Relaxed surfaces of IAgCaSrO6 (P21)

Miller indices refer to the conventional cell with roughly a = 5.7 Å, b = 5.9 Å, c = 8.2 Å, beta = 90.2°. A slab's termination, or an adsorbate's site, needn't be the most stable one. Unless it was free, the lattice is the bulk crystal's, which may come from another functional.

A (011) slab (6 Ag, 6 Ca, 6 I, 36 O and 6 Sr atoms), relaxed in r2SCAN with the first 22 atoms held:
60
Lattice="5.6713 0 0 -0.2185 10.0621 0 0 0 29.8174" pbc="T T F"
Ag 4.366 0.543 12.524
Ag 1.524 5.646 12.47
O 0.629 1.823 13.32
Sr 4.461 3.775 13.404
O 4.984 8.615 13.475
O 2.803 7.143 13.804
O 5.261 6.045 13.923
Ca 1.535 9.173 14.026
O 2.088 3.901 14.097
O 3.086 1.396 14.338
I 4.37 7.446 14.825
I 1.52 2.29 14.919
O -0.046 3.155 15.528
O 0.906 0.663 15.656
O 3.457 8.841 15.74
Sr 1.429 5.571 15.819
O 0.264 7.784 15.827
O 3.802 6.201 16.137
Ca 4.355 1.033 16.348
O 2.433 2.77 16.516
Ag 4.366 4.145 17.347
Ag 1.524 9.247 17.294
Ag 4.565 6.88 8.32
O 0.336 8.521 8.383
Sr 4.459 0.233 8.628
O 5.094 4.849 8.652
O 2.777 3.462 9.112
O 5.283 2.335 9.236
O 2.178 0.234 9.332
Ca 1.567 5.396 9.44
O 2.744 7.704 9.455
I 4.372 3.757 10.005
I 1.255 8.728 10.038
O 0.542 7.101 10.71
O 5.386 9.625 10.691
Sr 1.452 1.951 10.941
O 3.496 5.228 10.93
O 0.259 4.146 11.061
O 3.798 2.58 11.392
Ca 4.065 7.483 11.549
O 2.167 9.068 11.676
O 0.51 5.465 18.177
Sr 4.442 7.429 18.217
O 5.169 2.111 18.332
O 2.971 0.712 18.727
Ca 1.703 2.707 18.759
O 3.008 5.032 18.938
O 2.029 7.557 18.857
O 5.182 9.626 18.927
I 1.524 5.931 19.712
I 4.539 1.024 19.773
O 0.008 6.783 20.42
O 3.719 2.616 20.492
O 0.938 4.284 20.481
Sr 1.405 9.151 20.639
O 0.517 1.334 20.657
Ca 4.366 4.815 20.768
O 3.654 10.051 21.139
O 2.591 6.338 21.168
Ag 1.912 2.624 21.83

A (011) slab (12 Ag, 12 Ca, 12 I, 72 O and 12 Sr atoms), relaxed in r2SCAN with the first 44 atoms held:
120
Lattice="10.0644 0 0 0.2462 11.3399 0 0 0 29.871" pbc="T T F"
Ag 2.134 4.102 12.524
Ag 2.257 9.772 12.524
Ag 7.035 1.371 12.577
Ag 7.158 7.041 12.577
O 8.395 5.08 13.373
O 8.519 10.75 13.373
O 5.027 0.578 13.529
Sr 0.2 1.206 13.457
O 5.15 6.248 13.529
Sr 0.323 6.876 13.457
O 3.603 2.79 13.857
O 3.726 8.46 13.857
O 2.452 0.357 13.977
O 2.575 6.027 13.977
Ca 5.66 4.014 14.08
Ca 5.783 9.684 14.08
O 0.377 3.576 14.151
O 0.5 9.246 14.151
O 7.916 2.632 14.392
O 8.039 8.302 14.392
I 3.872 1.218 14.879
I 3.995 6.888 14.879
I 8.843 4.179 14.973
I 8.966 9.849 14.973
O 9.619 0.055 15.581
O 9.742 5.725 15.581
O 7.23 4.828 15.709
O 7.353 10.498 15.709
O 5.287 2.1 15.794
O 5.41 7.77 15.794
Sr 2.061 4.199 15.872
O 4.299 5.315 15.881
Sr 2.184 9.869 15.872
O 4.422 10.985 15.881
O 2.639 1.813 16.19
O 2.762 7.483 16.19
Ca 7.525 1.372 16.401
Ca 7.648 7.042 16.401
O 9.304 3.256 16.57
O 9.427 8.926 16.57
Ag 5.735 4.024 17.347
Ag 5.858 9.694 17.347
Ag 0.571 1.293 17.401
Ag 0.694 6.963 17.401
Ag 8.822 9.777 7.967
Ag 3.309 0.917 8.386
Ag 3.355 6.787 8.374
O 5.296 10.902 8.398
O 4.863 5.15 8.453
O 1.248 0.394 8.576
O 1.37 6.04 8.597
Sr 6.759 6.789 8.678
Sr 6.689 1.433 8.805
O 0.21 8.447 8.95
O 10.005 2.763 9.045
O 8.767 0.316 9.163
O 8.908 6.044 9.232
O 6.824 3.747 9.34
O 7.012 9.128 9.303
Ca 1.903 3.95 9.439
O 4.385 8.481 9.396
O 4.314 2.692 9.507
Ca 2.118 9.637 9.485
I 0.21 1.177 9.953
I 0.343 6.851 9.958
I 5.437 9.928 10.031
I 5.2 4.272 10.1
O 6.161 0.046 10.735
O 3.832 10.682 10.7
O 1.692 2.001 10.849
O 3.56 4.898 10.798
O 6.016 5.854 10.76
O 1.864 7.687 10.807
O 0.662 5.303 11.023
O 0.785 10.933 10.984
Sr 8.524 4.188 11.064
Sr 8.602 9.886 11.164
O 9.083 1.757 11.313
O 9.306 7.554 11.324
O 5.75 8.968 11.633
Ca 3.908 1.481 11.673
O 5.637 3.337 11.692
Ca 4.05 7.11 11.652
O 1.991 5.141 18.179
O 2.181 10.829 18.156
O 8.618 0.483 18.327
Sr 3.875 1.19 18.342
O 8.699 6.144 18.279
Sr 3.963 6.859 18.36
O 7.231 2.667 18.562
O 7.309 8.356 18.656
O 6.041 0.284 18.832
Ca 9.199 3.949 18.824
O 6.155 5.928 18.803
O 3.982 3.587 18.949
O 1.622 8.33 18.947
O 4.178 9.261 18.877
O 1.411 2.689 18.979
Ca 9.309 9.624 19.05
I 7.48 1.155 19.727
I 7.606 6.793 19.718
I 2.555 9.809 19.724
I 2.351 4.147 19.762
O 3.434 11.304 20.445
O 9.042 2.033 20.462
O 0.721 4.823 20.475
O 3.234 5.638 20.481
O 9.112 7.623 20.461
O 0.947 10.391 20.471
O 7.874 5.124 20.59
Sr 5.569 4.226 20.721
Sr 5.798 9.766 20.697
O 8.018 10.917 20.659
Ca 1.156 1.27 20.805
Ca 1.257 7.079 20.847
O 6.368 1.908 20.983
O 6.435 7.382 21.007
O 2.671 3.069 21.23
O 2.968 8.708 21.152
Ag 9.2 3.818 21.86

A (10-1) slab (6 Ag, 6 Ca, 6 I, 36 O and 6 Sr atoms), relaxed in r2SCAN with the first 22 atoms held:
60
Lattice="6.0198 0 0 0 9.9848 0 0 0 29.2743" pbc="T T F"
Ag 3.047 0.855 12.28
Ag 0.037 5.836 12.415
O 5.629 3.595 13.016
O 3.307 8.592 13.223
O 0.997 1.359 13.471
Ca 3.394 4.311 13.542
Sr 5.686 9.23 13.573
O 2.002 6.266 13.686
O 4.45 1.553 14.165
O 4.569 6.488 14.333
I 6.012 2.549 14.541
I 3.002 7.487 14.733
O 1.559 3.548 14.942
O 1.44 8.483 15.109
O 5.011 3.77 15.589
Sr 2.676 0.806 15.701
Ca 0.384 5.725 15.732
O 4.007 8.676 15.803
O 0.297 1.444 16.051
O 2.619 6.441 16.258
Ag 3.047 4.2 16.859
Ag 0.037 9.181 16.995
Ag 3.087 8.574 8.272
O 4.91 9.843 8.273
O 3.3 5.757 8.927
O 1.058 8.101 8.864
O 1.977 3.348 8.961
Sr 5.791 5.873 8.968
Ca 3.378 1.476 9.141
O 1.179 0.752 9.543
O 4.596 3.487 9.592
I 5.964 9.358 9.802
I 2.992 4.37 10.123
O 4.79 7.918 10.052
O 1.367 5.243 10.67
O 4.863 0.623 10.78
Ca 0.346 2.572 10.968
Sr 2.675 7.424 11.163
O 0.773 8.904 11.419
O 2.651 3.044 11.468
O 3.944 5.319 11.453
O 0.934 4.717 17.821
O 5.661 6.992 17.807
O 3.783 1.132 17.856
Sr 5.685 2.612 18.111
Ca 3.356 7.464 18.306
O 1.853 9.413 18.494
O 4.377 4.793 18.605
O 1.781 2.118 19.222
I 6.002 5.666 19.151
I 2.954 0.678 19.472
O 1.586 6.549 19.682
O 4.189 9.284 19.731
Ca 0.368 8.56 20.133
Sr 2.781 4.163 20.306
O 0.29 4.279 20.347
O 4.987 6.688 20.313
O 4.068 1.935 20.411
O 1.9 0.193 21.002
Ag 0.077 1.462 21.002
